Relaxed structures from a DFT study of the Σ99 (771)[1-10] symmetric tilt grain boundary in rock-salt TiN

They can include metastable forms and reference structures, such as a clean host or a free molecule. Learned potentials proposed many of the starting structures, and made any amorphous part.

One form of the boundary (112 N and 112 Ti atoms), relaxed in r2SCAN:
224
Lattice="5.9852 0 0 -1.4963 14.888 0 0 0 24.2839" pbc="T T T"
Ti 3.739 13.757 0.119
Ti 0.751 13.755 0.155
N 0.748 11.648 0.415
N 3.741 11.648 0.415
Ti 0.747 9.538 0.577
Ti 3.742 9.536 0.568
Ti 0.749 5.35 0.748
N 0.748 7.444 0.662
N 3.741 7.444 0.662
Ti 3.739 5.352 0.757
N 0.748 3.24 0.91
N 3.741 3.24 0.91
Ti 0.746 1.133 1.17
Ti 3.742 1.131 1.206
N -0.732 13.895 1.592
N 2.229 13.896 1.59
Ti -0.752 11.783 1.891
Ti 2.247 11.781 1.896
N -0.746 9.708 2.095
N 2.242 9.708 2.094
Ti -0.748 7.609 2.179
Ti 2.245 7.613 2.18
N 2.243 5.506 2.253
N 5.238 5.503 2.251
Ti 2.247 3.416 2.385
Ti 5.234 3.409 2.389
N 2.241 1.262 2.623
N 5.241 1.258 2.629
Ti 3.739 13.981 2.994
Ti 0.749 13.99 3.151
N 0.748 11.947 3.449
N 3.74 11.935 3.441
Ti 0.749 9.883 3.643
Ti 3.74 9.865 3.612
Ti 0.747 5.675 3.746
N 0.746 7.775 3.7
N 3.742 7.773 3.697
N 0.749 3.537 3.823
N 3.74 3.539 3.825
Ti 3.741 5.685 3.75
Ti 0.759 1.364 4.065
Ti 3.732 1.357 4.066
N -0.791 14.186 4.507
N 2.286 14.186 4.507
Ti -0.73 12.123 5.036
Ti 2.22 12.132 5.052
Ti 2.245 3.733 5.243
N 2.244 5.799 5.241
N 5.237 5.784 5.239
Ti -0.748 7.888 5.218
Ti 2.242 7.873 5.225
N -0.746 10.014 5.182
N 2.24 10.013 5.181
Ti 5.236 3.693 5.254
N 5.238 1.545 5.412
N 2.243 1.629 5.385
Ti 3.743 14.298 5.865
Ti 0.748 1.782 6.738
Ti 3.74 1.782 6.729
N 0.748 3.747 6.732
N 3.74 3.747 6.735
Ti 0.747 5.804 6.733
Ti 3.74 5.804 6.734
N 0.747 7.936 6.736
N 3.74 7.936 6.731
Ti 3.737 10.118 6.697
N 3.741 12.314 6.656
Ti 0.745 10.118 6.77
N 0.748 12.314 6.811
Ti 0.75 14.298 7.602
N 2.246 1.545 8.055
N 5.236 1.629 8.082
Ti 2.244 3.693 8.213
Ti 5.237 3.733 8.224
N 2.245 5.784 8.228
N 5.236 5.799 8.226
Ti -0.751 7.873 8.242
Ti 2.244 7.888 8.249
N -0.752 10.013 8.286
N 2.246 10.014 8.285
Ti -0.773 12.132 8.414
Ti 2.263 12.123 8.431
N -0.706 14.186 8.959
N 2.201 14.186 8.96
Ti 0.739 1.357 9.401
Ti 3.752 1.364 9.401
N 0.748 3.539 9.642
N 3.742 3.537 9.644
Ti 0.748 5.685 9.717
Ti 3.74 5.675 9.72
N 0.749 7.773 9.77
N 3.739 7.775 9.767
Ti 3.742 9.883 9.824
Ti 0.747 9.865 9.855
N 0.748 11.935 10.026
N 3.74 11.947 10.018
Ti 3.742 13.99 10.316
Ti 0.747 13.981 10.473
N 2.249 1.258 10.838
N 5.234 1.262 10.844
Ti 2.242 3.409 11.078
Ti 5.24 3.416 11.082
N 2.245 5.503 11.216
N 5.236 5.506 11.214
Ti -0.747 7.613 11.287
Ti 2.245 7.609 11.288
N -0.75 9.708 11.372
N 2.246 9.708 11.372
Ti -0.745 11.781 11.571
Ti 2.241 11.783 11.576
N -0.764 13.896 11.876
N 2.26 13.895 11.875
Ti 0.75 1.131 12.261
Ti 3.738 1.133 12.297
N 0.748 3.24 12.557
N 3.741 3.24 12.557
Ti 0.747 5.352 12.71
Ti 3.742 5.35 12.719
N 0.748 7.444 12.804
N 3.741 7.444 12.804
Ti 0.75 9.536 12.899
Ti 3.74 9.538 12.889
N 0.748 11.648 13.052
N 3.741 11.648 13.051
Ti 0.746 13.757 13.347
Ti 3.743 13.755 13.312
N 2.26 0.992 13.732
N 5.221 0.993 13.734
Ti 2.242 3.107 14.038
Ti 5.241 3.105 14.033
N 2.247 5.18 14.236
N 5.235 5.18 14.237
Ti 2.243 7.275 14.322
Ti 5.237 7.279 14.321
N -0.749 9.385 14.393
N 2.245 9.382 14.394
Ti -0.745 11.479 14.531
Ti 2.241 11.472 14.527
N -0.753 13.63 14.771
N 2.247 13.626 14.765
Ti 0.75 0.907 15.136
Ti 3.74 0.898 15.293
N 3.741 2.941 15.59
N 0.748 2.953 15.583
Ti 0.749 5.023 15.754
Ti 3.74 5.005 15.785
N 0.747 7.115 15.839
N 3.742 7.113 15.842
Ti 0.748 9.203 15.892
Ti 3.742 9.213 15.888
N 0.749 11.349 15.967
N 3.74 11.351 15.965
Ti 0.757 13.531 16.208
Ti 3.73 13.524 16.207
N 2.202 0.702 16.649
N 5.28 0.702 16.649
Ti 2.269 2.756 17.194
Ti 5.219 2.765 17.177
N 2.248 4.875 17.323
N 5.235 4.874 17.324
Ti 2.247 7.015 17.367
Ti 5.237 7 17.36
N -0.748 9.104 17.381
N 2.245 9.089 17.383
Ti -0.747 11.195 17.396
Ti 2.244 11.155 17.385
N 2.246 13.259 17.526
N -0.749 13.343 17.554
Ti 0.746 0.59 18.007
N 0.748 2.574 18.798
Ti 0.752 4.77 18.839
Ti 3.744 4.77 18.912
N 0.749 6.952 18.873
N 3.742 6.952 18.878
Ti 0.749 9.084 18.876
Ti 3.742 9.084 18.875
N 0.749 11.141 18.877
N 3.741 11.141 18.874
Ti 0.748 13.106 18.871
Ti 3.741 13.106 18.879
N 3.741 2.574 18.953
Ti 3.739 0.59 19.744
N -0.747 13.259 20.224
N 2.243 13.343 20.197
N 2.242 4.874 20.427
N 5.241 4.875 20.428
Ti 2.245 7 20.391
Ti 5.24 7.015 20.384
N -0.747 9.089 20.368
N 2.244 9.104 20.37
Ti -0.748 11.155 20.365
Ti 2.245 11.195 20.355
Ti 2.226 2.765 20.573
Ti 5.262 2.756 20.556
N 2.288 0.702 21.102
N 5.195 0.702 21.101
Ti 0.737 13.524 21.543
Ti 3.75 13.531 21.543
N 3.741 11.349 21.784
N 0.747 11.351 21.786
N 0.75 7.113 21.909
N 3.74 7.115 21.912
Ti 0.749 9.213 21.862
Ti 3.741 9.203 21.858
Ti 0.747 5.005 21.966
Ti 3.742 5.023 21.997
N 0.749 2.941 22.16
N 3.741 2.953 22.168
Ti 0.747 0.898 22.458
Ti 3.742 0.907 22.615
N -0.745 13.626 22.986
N 2.24 13.63 22.98
Ti -0.751 11.472 23.224
Ti 2.247 11.479 23.22
Ti 2.244 7.279 23.43
Ti 5.236 7.275 23.428
N -0.747 9.382 23.356
N 2.244 9.385 23.358
N 2.243 5.18 23.514
N 5.239 5.18 23.514
Ti 2.248 3.105 23.718
Ti 5.234 3.107 23.713
N 2.229 0.993 24.017
N 5.253 0.992 24.018

One form of the boundary (124 N and 124 Ti atoms), relaxed in r2SCAN:
248
Lattice="5.9852 0 0 -1.4963 14.888 0 0 0 27.0699" pbc="T T T"
N 1.496 8.416 0.037
N 4.488 8.42 0.037
Ti 1.497 6.307 0.132
Ti 4.491 6.313 0.142
N 1.497 4.208 0.273
N 4.489 4.202 0.271
Ti 1.496 2.122 0.486
Ti 4.491 2.105 0.525
N 1.496 0 0.836
N 4.489 0 0.836
Ti 2.991 12.784 1.147
Ti 0.001 12.766 1.185
N 0 10.68 1.398
N 2.992 10.686 1.4
Ti -0.001 8.581 1.539
Ti 2.991 8.575 1.53
N 0 6.472 1.635
N 2.993 6.468 1.634
Ti 0.001 4.366 1.77
Ti 2.991 4.368 1.771
N 0.006 2.244 1.979
N 2.987 2.249 1.977
Ti 0.006 0.133 2.309
Ti 2.985 0.136 2.308
N 1.487 12.918 2.657
N 4.498 12.923 2.656
Ti 1.497 10.827 2.892
Ti 4.485 10.834 2.89
N 1.496 8.744 3.045
N 4.489 8.742 3.045
Ti 1.495 6.644 3.129
Ti 4.488 6.645 3.139
N 1.497 4.507 3.239
N 4.489 4.511 3.232
Ti 1.496 2.377 3.449
Ti 4.488 2.393 3.455
N 1.497 0.273 3.775
N 4.489 0.274 3.779
Ti 2.992 13.029 4.092
Ti 0 13.079 4.245
N 0.001 10.994 4.444
N 2.99 10.992 4.447
N -0.002 6.781 4.623
N 2.994 6.783 4.622
Ti 0.002 8.9 4.566
Ti 2.992 8.914 4.555
Ti -0.017 4.677 4.696
Ti 3.01 4.674 4.694
N 0 2.529 4.857
N 2.993 2.526 4.857
Ti -0.035 0.386 5.211
Ti 3.031 0.379 5.215
N 1.496 13.269 5.745
N 4.486 13.264 5.741
Ti 1.485 11.183 6.042
Ti 4.505 11.154 6.05
N 1.497 4.778 6.139
Ti 1.497 6.871 6.105
Ti 4.489 6.925 6.111
N 1.494 9.022 6.086
N 4.492 9.036 6.083
N 4.489 4.779 6.152
Ti 4.491 2.518 6.28
Ti 1.497 2.769 6.252
N 4.491 0.567 6.648
Ti 2.999 13.517 7.007
N 0.001 2.807 7.603
N 2.993 2.807 7.603
Ti 0.001 4.864 7.605
Ti 2.993 4.864 7.602
N 0 6.956 7.603
N 2.993 6.956 7.603
Ti 0 9.054 7.614
Ti 2.993 9.054 7.592
N 0.001 11.255 7.621
N 2.994 11.255 7.585
Ti 0.006 13.517 8.199
N 1.498 0.567 8.558
Ti 1.498 2.518 8.926
Ti 4.49 2.769 8.954
N 1.496 4.779 9.055
N 4.49 4.778 9.067
Ti 1.497 6.925 9.095
Ti 4.49 6.871 9.102
N 1.499 9.036 9.123
N 4.487 9.022 9.12
Ti 1.513 11.154 9.156
Ti 4.478 11.183 9.164
N 1.493 13.264 9.465
N 4.488 13.269 9.462
Ti 0.038 0.379 9.991
Ti 2.958 0.386 9.995
N 0.001 2.526 10.349
N 2.993 2.529 10.349
Ti 0.017 4.674 10.512
Ti 2.976 4.677 10.511
N 0.002 6.783 10.584
N 2.99 6.781 10.583
Ti 2.995 8.9 10.64
Ti -0.001 8.914 10.651
N -0.002 10.992 10.759
N 2.994 10.994 10.762
Ti 2.992 13.079 10.961
Ti -0.001 13.029 11.115
N 1.497 0.274 11.427
N 4.489 0.273 11.431
Ti 1.496 2.393 11.751
Ti 4.488 2.377 11.757
N 1.497 4.511 11.974
N 4.489 4.507 11.968
Ti 1.495 6.645 12.067
Ti 4.488 6.644 12.077
N 1.497 8.742 12.162
N 4.488 8.744 12.161
Ti 1.492 10.834 12.316
Ti 4.489 10.827 12.314
N 4.48 12.918 12.549
N 1.506 12.923 12.551
Ti -0.008 0.136 12.898
Ti 2.999 0.133 12.897
N -0.005 2.249 13.229
N 2.998 2.244 13.228
Ti -0.001 4.368 13.435
Ti 2.993 4.366 13.436
N 0.001 6.468 13.572
N 2.993 6.472 13.571
Ti -0.002 8.575 13.677
Ti 2.992 8.581 13.667
N 0 10.686 13.806
N 2.992 10.68 13.808
Ti 2.993 12.766 14.021
Ti -0.002 12.784 14.06
N 1.496 0 14.371
N 4.489 0 14.371
Ti 1.498 2.105 14.682
Ti 4.488 2.122 14.72
N 1.497 4.202 14.935
N 4.489 4.208 14.933
Ti 1.498 6.313 15.065
Ti 4.49 6.307 15.074
N 1.496 8.42 15.169
N 4.489 8.416 15.17
Ti 1.498 10.52 15.306
Ti 4.488 10.522 15.305
N 1.502 12.639 15.512
N 4.483 12.644 15.514
Ti 1.504 14.752 15.843
Ti 4.483 14.755 15.844
N -0.009 1.965 16.191
N 3.002 1.97 16.192
Ti 0.004 4.054 16.425
Ti 2.992 4.061 16.427
N -0.001 6.146 16.58
N 2.993 6.144 16.58
Ti 0.001 8.243 16.674
Ti 2.994 8.244 16.664
N 0 10.377 16.767
N 2.992 10.381 16.774
Ti 0 12.495 16.99
Ti 2.993 12.511 16.984
N 0 14.614 17.314
N 2.992 14.615 17.31
Ti 1.497 1.859 17.627
Ti 4.489 1.809 17.78
N 1.499 3.896 17.982
N 4.488 3.894 17.979
Ti 1.497 5.974 18.09
Ti 4.487 5.988 18.101
N 1.495 8.105 18.157
N 4.491 8.107 18.158
Ti 1.479 10.214 18.229
Ti 4.505 10.211 18.23
N 1.496 12.362 18.392
N 4.489 12.359 18.392
Ti 4.524 14.502 18.746
Ti 1.458 14.509 18.75
N 0.003 1.624 19.276
N 2.993 1.619 19.279
Ti -0.017 3.734 19.585
Ti 3.004 3.705 19.577
N -0.003 5.852 19.618
N 2.995 5.866 19.621
Ti 0 7.963 19.646
Ti 2.992 8.017 19.64
N 0 10.109 19.686
N 2.992 10.11 19.674
Ti 2.992 12.119 19.787
Ti -0.002 12.37 19.815
N -0.002 14.321 20.183
Ti 1.49 1.371 20.542
N 1.495 3.633 21.12
Ti 1.496 5.834 21.127
Ti 4.489 5.834 21.149
N 1.496 7.932 21.138
N 4.489 7.932 21.138
Ti 1.496 10.024 21.137
Ti 4.488 10.024 21.139
N 1.496 12.081 21.138
N 4.488 12.081 21.138
N 4.488 3.633 21.156
Ti 4.483 1.371 21.734
N 2.991 14.321 22.093
Ti -0.001 12.119 22.489
Ti 2.991 12.37 22.461
Ti -0.001 8.017 22.636
Ti 2.992 7.963 22.63
N -0.001 10.11 22.602
N 2.993 10.109 22.59
Ti 0.011 3.705 22.699
Ti 2.976 3.734 22.691
N 0.002 5.866 22.655
N 2.99 5.852 22.658
N 0.001 1.619 22.997
N 2.996 1.624 23
Ti 1.531 14.502 23.53
Ti 4.451 14.509 23.526
N 1.496 12.359 23.884
N 4.488 12.362 23.884
Ti 1.513 10.211 24.046
Ti 4.472 10.214 24.047
N 1.498 8.107 24.118
N 4.487 8.105 24.119
Ti 1.494 5.988 24.175
Ti 4.49 5.974 24.186
N 1.495 3.894 24.297
N 4.491 3.896 24.294
Ti 1.497 1.809 24.496
Ti 4.49 1.859 24.649
N -0.001 14.615 24.966
N 2.992 14.614 24.962
Ti 0.001 12.511 25.292
Ti 2.993 12.495 25.286
N -0.001 10.381 25.502
N 2.992 10.377 25.509
Ti 0.001 8.244 25.612
Ti 2.993 8.243 25.602
N 0.001 6.144 25.696
N 2.992 6.146 25.697
Ti 0 4.061 25.849
Ti 2.997 4.054 25.851
N 0.009 1.97 26.084
N 2.983 1.965 26.086
Ti 1.49 14.755 26.432
Ti 4.497 14.752 26.433
N 1.49 12.644 26.763
N 4.494 12.639 26.764
Ti 1.496 10.522 26.971
Ti 4.49 10.52 26.97

One form of the boundary (120 N and 120 Ti atoms), relaxed in r2SCAN:
240
Lattice="5.9852 0 0 1.4963 14.888 0 0 0 26.3483" pbc="T T T"
N 3.743 11.772 0.139
N 6.731 11.771 0.139
Ti 3.748 9.658 0.397
Ti 6.731 9.656 0.395
N 3.753 7.58 0.721
N 6.718 7.583 0.72
Ti 0.755 5.522 1.022
Ti 3.739 5.515 1.021
N 0.747 3.425 1.241
N 3.742 3.426 1.24
Ti 3.74 1.317 1.346
Ti 0.748 1.311 1.351
N 2.245 14.052 1.439
N 5.236 14.05 1.448
Ti 2.246 11.924 1.62
Ti 5.238 11.899 1.617
N 2.244 9.814 1.881
N 5.237 9.81 1.873
Ti 2.245 7.691 2.171
Ti 5.236 7.737 2.345
N 2.247 5.663 2.584
N 5.237 5.665 2.582
Ti 2.245 3.6 2.734
Ti 5.233 3.591 2.748
N 2.243 1.453 2.828
N 5.239 1.451 2.83
Ti 3.723 14.212 2.894
Ti 6.751 14.213 2.893
N 3.74 12.06 3.029
N 6.734 12.063 3.028
Ti 3.704 9.923 3.32
Ti 6.764 9.929 3.318
N 3.73 7.923 3.812
N 6.747 7.917 3.81
Ti 0.724 5.834 4.213
Ti 3.758 5.859 4.202
Ti 3.741 1.539 4.306
Ti 0.747 1.597 4.308
N 0.745 3.717 4.269
N 3.742 3.701 4.271
N 2.245 14.325 4.345
N 5.236 14.321 4.331
Ti 5.236 12.302 4.434
Ti 2.242 12.043 4.46
N 2.243 10.093 4.76
Ti 2.239 8.165 5.067
N 2.244 1.627 5.788
N 5.237 1.627 5.792
Ti 2.245 3.752 5.776
Ti 5.238 3.752 5.804
N 2.242 5.959 5.765
N 5.235 5.959 5.815
N 3.74 12.331 5.79
N 6.732 12.331 5.79
Ti 3.74 14.401 5.792
Ti 6.733 14.401 5.788
Ti 5.232 8.165 6.514
N 5.236 10.093 6.821
Ti 5.235 12.043 7.12
Ti 2.243 12.302 7.146
N 2.244 14.321 7.249
N 5.237 14.325 7.235
Ti 0.748 1.539 7.275
Ti 3.74 1.597 7.272
N 0.75 3.701 7.31
N 3.737 3.717 7.312
Ti 3.716 5.834 7.367
Ti 0.765 5.859 7.378
N 3.755 7.917 7.77
N 6.723 7.923 7.768
Ti 3.772 9.929 8.263
Ti 6.696 9.923 8.261
N 3.741 12.063 8.553
N 6.732 12.06 8.552
Ti 3.758 14.213 8.687
Ti 6.715 14.212 8.686
N 2.246 1.451 8.75
N 5.235 1.453 8.753
Ti 2.24 3.591 8.833
Ti 5.237 3.6 8.846
N 2.244 5.665 8.998
N 5.239 5.663 8.996
Ti 2.243 7.737 9.235
Ti 5.237 7.691 9.409
N 2.244 9.81 9.708
N 5.237 9.814 9.7
Ti 2.246 11.899 9.963
Ti 5.238 11.924 9.96
N 2.243 14.05 10.132
N 5.238 14.052 10.141
Ti 0.748 1.317 10.234
Ti 3.74 1.311 10.23
N 0.749 3.426 10.34
N 3.74 3.425 10.34
Ti 0.746 5.515 10.559
Ti 3.748 5.522 10.559
N 3.726 7.583 10.86
N 6.746 7.58 10.859
Ti 3.738 9.656 11.185
Ti 6.741 9.658 11.183
N 3.739 11.771 11.442
N 6.735 11.772 11.442
Ti 3.737 13.901 11.588
Ti 6.737 13.904 11.59
N 2.244 1.148 11.699
N 5.237 1.146 11.699
Ti 2.247 3.273 11.831
Ti 5.239 3.272 11.842
N 2.245 5.359 12.066
N 5.236 5.365 12.066
Ti 2.244 7.444 12.377
Ti 5.237 7.444 12.377
N 2.244 9.529 12.689
N 5.238 9.523 12.689
Ti 2.242 11.615 12.924
Ti 5.235 11.616 12.913
N 2.245 13.74 13.055
N 5.237 13.742 13.056
Ti 0.752 0.987 13.167
Ti 3.737 0.984 13.164
N 0.75 3.117 13.313
N 3.739 3.116 13.313
Ti 0.751 5.232 13.569
Ti 3.733 5.23 13.572
N 0.763 7.305 13.894
N 3.728 7.308 13.895
Ti 3.743 9.373 14.195
Ti 6.727 9.366 14.196
N 3.74 11.462 14.414
N 6.734 11.463 14.415
Ti 3.741 13.571 14.52
Ti 6.734 13.577 14.525
N 2.246 0.838 14.622
N 5.237 0.836 14.613
Ti 2.243 2.989 14.792
Ti 5.236 2.964 14.794
N 2.245 5.078 15.047
N 5.237 5.074 15.055
Ti 5.237 7.197 15.345
Ti 2.246 7.151 15.519
N 2.245 9.223 15.756
N 5.235 9.225 15.758
Ti 2.249 11.297 15.922
Ti 5.237 11.288 15.909
N 2.243 13.437 16.004
N 5.239 13.435 16.002
Ti 0.731 0.675 16.067
Ti 3.759 0.676 16.069
N 0.748 2.825 16.202
N 3.742 2.828 16.203
Ti 0.717 4.959 16.492
Ti 3.778 4.965 16.494
N 0.734 6.971 16.984
N 3.751 6.965 16.986
Ti 3.724 9.029 17.376
Ti 6.758 9.054 17.387
N 3.739 11.187 17.445
N 6.737 11.171 17.443
N 2.245 0.567 17.506
N 5.237 0.563 17.519
Ti 3.741 13.349 17.48
Ti 6.734 13.291 17.482
Ti 2.246 2.586 17.608
Ti 5.239 2.845 17.635
N 5.239 4.795 17.934
Ti 5.242 6.723 18.241
N 5.239 8.929 18.94
Ti 0.748 0.487 18.962
Ti 3.741 0.487 18.966
N 0.749 2.557 18.964
N 3.742 2.557 18.964
N 2.247 8.929 18.989
Ti 2.244 11.136 18.978
Ti 5.237 11.136 18.95
N 2.245 13.261 18.966
N 5.237 13.261 18.963
Ti 2.25 6.723 19.688
N 2.246 4.795 19.995
Ti 5.239 2.586 20.32
Ti 2.247 2.845 20.294
N 2.244 0.563 20.409
N 5.238 0.567 20.423
Ti 3.741 13.291 20.446
Ti 6.733 13.349 20.449
Ti 3.765 9.054 20.542
N 3.744 11.171 20.486
N 6.732 11.187 20.484
Ti 6.716 9.029 20.552
N 0.759 6.965 20.943
N 3.727 6.971 20.944
Ti 0.785 4.965 21.435
Ti 3.71 4.959 21.437
N 0.749 2.828 21.726
N 3.741 2.825 21.727
Ti 0.766 0.676 21.86
Ti 3.724 0.675 21.862
N 2.246 13.435 21.927
N 5.236 13.437 21.924
Ti 2.244 11.288 22.02
Ti 5.241 11.297 22.007
N 2.242 9.225 22.17
N 5.237 9.223 22.173
Ti 5.238 7.151 22.409
Ti 2.244 7.197 22.583
N 2.245 5.074 22.874
N 5.238 5.078 22.882
Ti 2.243 2.964 23.134
Ti 5.236 2.989 23.137
N 2.244 0.836 23.315
N 5.238 0.838 23.306
Ti 3.741 13.577 23.404
Ti 6.734 13.571 23.408
N 3.742 11.463 23.514
N 6.732 11.462 23.514
Ti 3.734 9.366 23.733
Ti 6.735 9.373 23.733
N 0.736 7.308 24.033
N 3.756 7.305 24.034
Ti 0.741 5.23 24.357
Ti 3.743 5.232 24.359
N 0.746 3.116 24.616
N 3.743 3.117 24.616
Ti 0.745 0.984 24.764
Ti 3.745 0.987 24.762
N 2.245 13.742 24.873
N 5.238 13.74 24.873
Ti 2.243 11.616 25.016
Ti 5.235 11.615 25.005
N 2.246 9.523 25.24
N 5.237 9.529 25.24
Ti 2.244 7.444 25.551
Ti 5.237 7.444 25.551
N 2.243 5.365 25.863
N 5.237 5.359 25.863
Ti 2.246 3.272 26.087
Ti 5.239 3.273 26.098
N 2.244 1.146 26.23
N 5.236 1.148 26.229
Ti 3.744 13.904 26.339
Ti 6.729 13.901 26.341

One form of the boundary (62 N and 62 Ti atoms), relaxed in r2SCAN:
124
Lattice="2.9926 0 0 -1.4963 14.888 0 0 0 26.8783" pbc="T T T"
N 1.496 8.51 0.038
Ti 1.496 6.394 0.128
N 1.496 4.278 0.25
Ti 1.496 2.173 0.483
N 1.496 0.074 0.835
Ti 0 12.861 1.168
N 0 10.778 1.414
Ti 0 8.673 1.529
N 0 6.555 1.612
Ti 0 4.447 1.731
N 0 2.315 1.944
Ti 0 0.189 2.323
N 1.496 13.003 2.701
Ti 1.496 10.942 2.926
N 1.496 8.837 3.036
Ti 1.496 6.728 3.098
N 1.496 4.583 3.18
Ti 1.496 2.448 3.405
N 1.496 0.354 3.803
Ti 0 13.148 4.267
N 0 11.079 4.483
Ti 0 4.746 4.619
N 0 6.852 4.579
Ti 0 8.974 4.552
N 0 2.611 4.781
Ti 0 0.469 5.201
N 1.496 13.432 5.936
Ti 1.496 11.28 6.046
N 1.496 4.811 6.08
Ti 1.496 6.907 6.054
N 1.496 9.058 6.056
Ti 1.496 2.8 6.165
N 0 2.767 7.486
N 0 6.944 7.544
Ti 0 4.864 7.555
Ti 0 9.025 7.552
N 0 11.226 7.582
Ti 0 13.484 7.719
N 1.496 0.522 8.427
Ti 1.496 2.514 8.822
N 1.496 4.715 8.982
Ti 1.496 6.849 9.028
N 1.496 8.977 9.062
Ti 1.496 11.115 9.117
N 1.496 13.166 9.329
Ti 0 0.278 9.751
N 0 2.434 10.241
Ti 0 4.596 10.415
N 0 6.704 10.508
Ti 0 8.831 10.569
N 0 10.928 10.674
Ti 0 12.997 10.929
N 1.496 0.191 11.313
Ti 1.496 2.285 11.657
N 1.496 4.416 11.877
Ti 1.496 6.551 11.988
N 1.496 8.663 12.071
Ti 1.496 10.767 12.208
N 1.496 12.856 12.427
Ti 0 0.055 12.788
N 0 2.158 13.137
Ti 0 4.268 13.338
N 0 6.378 13.477
Ti 0 8.495 13.567
N 0 10.61 13.689
Ti 0 12.715 13.922
N 0 14.814 14.274
Ti 1.496 2.027 14.607
N 1.496 4.11 14.853
Ti 1.496 6.215 14.968
N 1.496 8.333 15.051
Ti 1.496 10.442 15.171
N 1.496 12.573 15.383
Ti 1.496 14.699 15.762
N 0 1.885 16.14
Ti 0 3.946 16.366
N 0 6.051 16.476
Ti 0 8.16 16.537
N 0 10.305 16.62
Ti 0 12.44 16.845
N 0 14.534 17.243
Ti 1.496 1.74 17.706
N 1.496 3.809 17.922
Ti 1.496 5.914 17.991
N 1.496 8.036 18.018
Ti 1.496 10.142 18.058
N 1.496 12.277 18.22
Ti 1.496 14.419 18.64
N 0 1.456 19.375
Ti 0 3.608 19.486
N 0 5.83 19.496
Ti 0 7.981 19.493
N 0 10.077 19.52
Ti 0 12.088 19.604
N 1.496 12.121 20.925
N 1.496 3.662 21.022
Ti 1.496 5.863 20.992
N 1.496 7.944 20.983
Ti 1.496 10.024 20.994
Ti 1.496 1.404 21.158
N 0 14.367 21.867
Ti 0 12.374 22.261
N 0 10.173 22.421
N 0 5.911 22.501
Ti 0 8.039 22.467
Ti 0 3.773 22.556
N 0 1.722 22.768
Ti 1.496 14.611 23.19
N 1.496 12.454 23.681
N 1.496 8.184 23.947
Ti 1.496 10.292 23.854
Ti 1.496 6.057 24.008
N 1.496 3.96 24.113
Ti 1.496 1.891 24.368
N 0 14.697 24.752
Ti 0 12.603 25.096
N 0 10.472 25.316
Ti 0 8.337 25.427
N 0 6.225 25.51
Ti 0 4.121 25.647
N 0 2.032 25.867
Ti 1.496 14.833 26.228
N 1.496 12.73 26.576
Ti 1.496 10.62 26.777

One form of the boundary (58 N and 58 Ti atoms), relaxed in r2SCAN:
116
Lattice="2.9926 0 0 -1.4963 14.888 0 0 0 25.2705" pbc="T T T"
Ti 0.748 13.805 0.097
N 0.748 11.686 0.359
Ti 0.748 9.574 0.567
N 0.748 7.535 0.788
Ti 0.748 5.483 0.951
N 0.748 3.373 1.128
Ti 0.748 1.262 1.313
N -0.748 13.965 1.524
Ti -0.748 11.79 1.853
N -0.748 9.747 2.141
Ti -0.748 7.707 2.358
N 2.244 5.628 2.493
Ti 2.244 3.549 2.604
N 2.244 1.38 2.738
Ti 0.748 14.091 2.953
N 0.748 11.994 3.322
Ti 0.748 9.899 3.753
N 0.748 7.849 3.949
Ti 0.748 5.777 4.045
Ti 0.748 1.552 4.148
N 0.748 3.656 4.092
N -0.748 14.273 4.311
Ti -0.748 12.108 4.726
N -0.748 10.185 5.437
Ti -0.748 8.046 5.55
N 2.244 1.61 5.599
Ti 2.244 3.709 5.572
N 2.244 5.849 5.562
Ti 0.748 14.489 5.672
N -0.748 14.432 6.986
Ti 0.748 1.66 7.062
N 0.748 3.742 7.06
Ti 0.748 5.827 7.071
N 0.748 7.998 7.112
Ti 0.748 10.204 7.23
N 0.748 12.148 7.934
Ti 0.748 14.14 8.301
N 2.244 1.505 8.471
Ti 2.244 3.656 8.544
N 2.244 5.759 8.613
Ti -0.748 7.872 8.669
N -0.748 9.904 8.889
Ti -0.748 11.89 9.255
N -0.748 14.077 9.703
Ti 0.748 1.392 9.889
N 0.748 3.501 10.028
Ti 0.748 5.628 10.154
N 0.748 7.682 10.28
Ti 0.748 9.721 10.503
N 0.748 11.808 10.811
Ti 0.748 13.913 11.098
N 2.244 1.21 11.31
Ti 2.244 3.374 11.507
N 2.244 5.448 11.683
Ti -0.748 7.52 11.856
N -0.748 9.579 12.048
Ti -0.748 11.637 12.286
N -0.748 13.796 12.528
Ti 0.748 1.083 12.732
N 0.748 3.202 12.994
Ti 0.748 5.314 13.203
N 0.748 7.353 13.423
Ti 0.748 9.405 13.587
N 0.748 11.516 13.764
Ti 0.748 13.626 13.949
N 2.244 0.923 14.159
Ti 2.244 3.098 14.489
N 2.244 5.141 14.776
Ti 2.244 7.181 14.994
N -0.748 9.26 15.128
Ti -0.748 11.339 15.239
N -0.748 13.508 15.373
Ti 0.748 0.797 15.589
N 0.748 2.894 15.957
Ti 0.748 4.989 16.389
N 0.748 7.039 16.585
Ti 0.748 9.111 16.68
N 0.748 11.232 16.727
Ti 0.748 13.336 16.783
N 2.244 0.615 16.947
Ti 2.244 2.78 17.362
N 2.244 4.703 18.072
Ti 2.244 6.842 18.185
N -0.748 9.039 18.197
Ti -0.748 11.179 18.208
N -0.748 13.278 18.235
Ti 0.748 0.399 18.307
N 2.244 0.456 19.621
N 0.748 6.89 19.747
Ti 0.748 9.061 19.706
N 0.748 11.146 19.695
Ti 0.748 13.228 19.697
Ti 0.748 4.684 19.866
N 0.748 2.74 20.57
Ti 0.748 0.748 20.936
N -0.748 13.383 21.107
N -0.748 9.129 21.249
Ti -0.748 11.232 21.179
Ti 2.244 7.016 21.305
N 2.244 4.984 21.524
Ti 2.244 2.998 21.89
N 2.244 0.811 22.339
Ti 0.748 13.496 22.525
N 0.748 11.387 22.663
Ti 0.748 9.26 22.789
N 0.748 7.206 22.915
Ti 0.748 5.167 23.139
N 0.748 3.08 23.447
Ti 0.748 0.975 23.734
N -0.748 13.678 23.945
Ti -0.748 11.514 24.142
N -0.748 9.44 24.318
Ti 2.244 7.368 24.491
N 2.244 5.309 24.684
Ti 2.244 3.251 24.921
N 2.244 1.092 25.163
